Relaxed crystal structures

Pt3SnBi5 (P31m), relaxed in PBEsol:
{"group": "P31m", "cell": {"a": 6.579, "c": 6.024}, "sites": [["Pt", "3c", 0.2577, 0, 0.363], ["Sn", "1a", 0, 0, 0.0167], ["Bi", "2b", "1/3", "2/3", 0.1506], ["Bi", "3c", 0.6157, 0, 0.6442]]}

Pd5Pt5In2 (C2/m), relaxed in r2SCAN:
{"group": "C2/m", "cell": {"a": 12.012, "b": 3.968, "c": 8.904, "beta": 117.27}, "sites": [["Pd", "2a", 0, 0, 0], ["Pd", "4i", 0.0842, 0, 0.749], ["Pd", "4i", 0.1663, 0, 0.5012], ["Pt", "2d", 0, 0.5, 0.5], ["Pt", "4i", 0.2511, 0, 0.2491], ["Pt", "4i", 0.3316, 0, 0.0005], ["In", "4i", 0.4162, 0, 0.7493]]}

MgPtIn (Pnma), relaxed in r2SCAN:
{"group": "Pnma", "cell": {"a": 6.597, "b": 3.996, "c": 8.778}, "sites": [["Mg", "4c", 0.029, 0.25, 0.6765], ["In", "4c", 0.164, 0.25, 0.0581], ["Pt", "4c", 0.7585, 0.25, 0.1443]]}

Ba3Pt4Bi4 (Immm), relaxed in r2SCAN:
{"group": "Immm", "cell": {"a": 4.866, "b": 4.939, "c": 26.863}, "sites": [["Ba", "2a", 0, 0, 0], ["Ba", "4j", 0.5, 0, 0.143], ["Pt", "4i", 0, 0, 0.45], ["Pt", "4j", 0.5, 0, 0.3006], ["Bi", "4i", 0, 0, 0.2497], ["Bi", "4j", 0.5, 0, 0.4034]]}

Ba3Pt4Bi4 (Immm), relaxed in r2SCAN:
{"group": "Immm", "cell": {"a": 4.854, "b": 4.916, "c": 27.287}, "sites": [["Ba", "2a", 0, 0, 0], ["Ba", "4j", 0.5, 0, 0.1526], ["Bi", "4i", 0, 0, 0.4427], ["Bi", "4j", 0.5, 0, 0.2986], ["Pt", "4i", 0, 0, 0.2488], ["Pt", "4j", 0.5, 0, 0.399]]}

Ba3Pt4Bi4 (C2/m), relaxed in r2SCAN:
{"group": "I2/m", "cell": {"a": 4.898, "b": 4.887, "c": 27.116, "beta": 86.97}, "sites": [["Ba", "2a", 0, 0, 0], ["Ba", "4i", 0.5018, 0, 0.1516], ["Bi", "4i", 0.0192, 0, 0.4425], ["Bi", "4i", 0.5543, 0, 0.2966], ["Pt", "4i", 0.0795, 0, 0.2462], ["Pt", "4i", 0.5299, 0, 0.3987]]}

Ba2CaPt4Bi4 (Immm), relaxed in r2SCAN:
{"group": "Immm", "cell": {"a": 4.917, "b": 4.808, "c": 26.298}, "sites": [["Ca", "2a", 0, 0, 0], ["Ba", "4j", 0.5, 0, 0.1406], ["Pt", "4i", 0, 0, 0.4502], ["Pt", "4j", 0.5, 0, 0.303], ["Bi", "4i", 0, 0, 0.251], ["Bi", "4j", 0.5, 0, 0.4085]]}
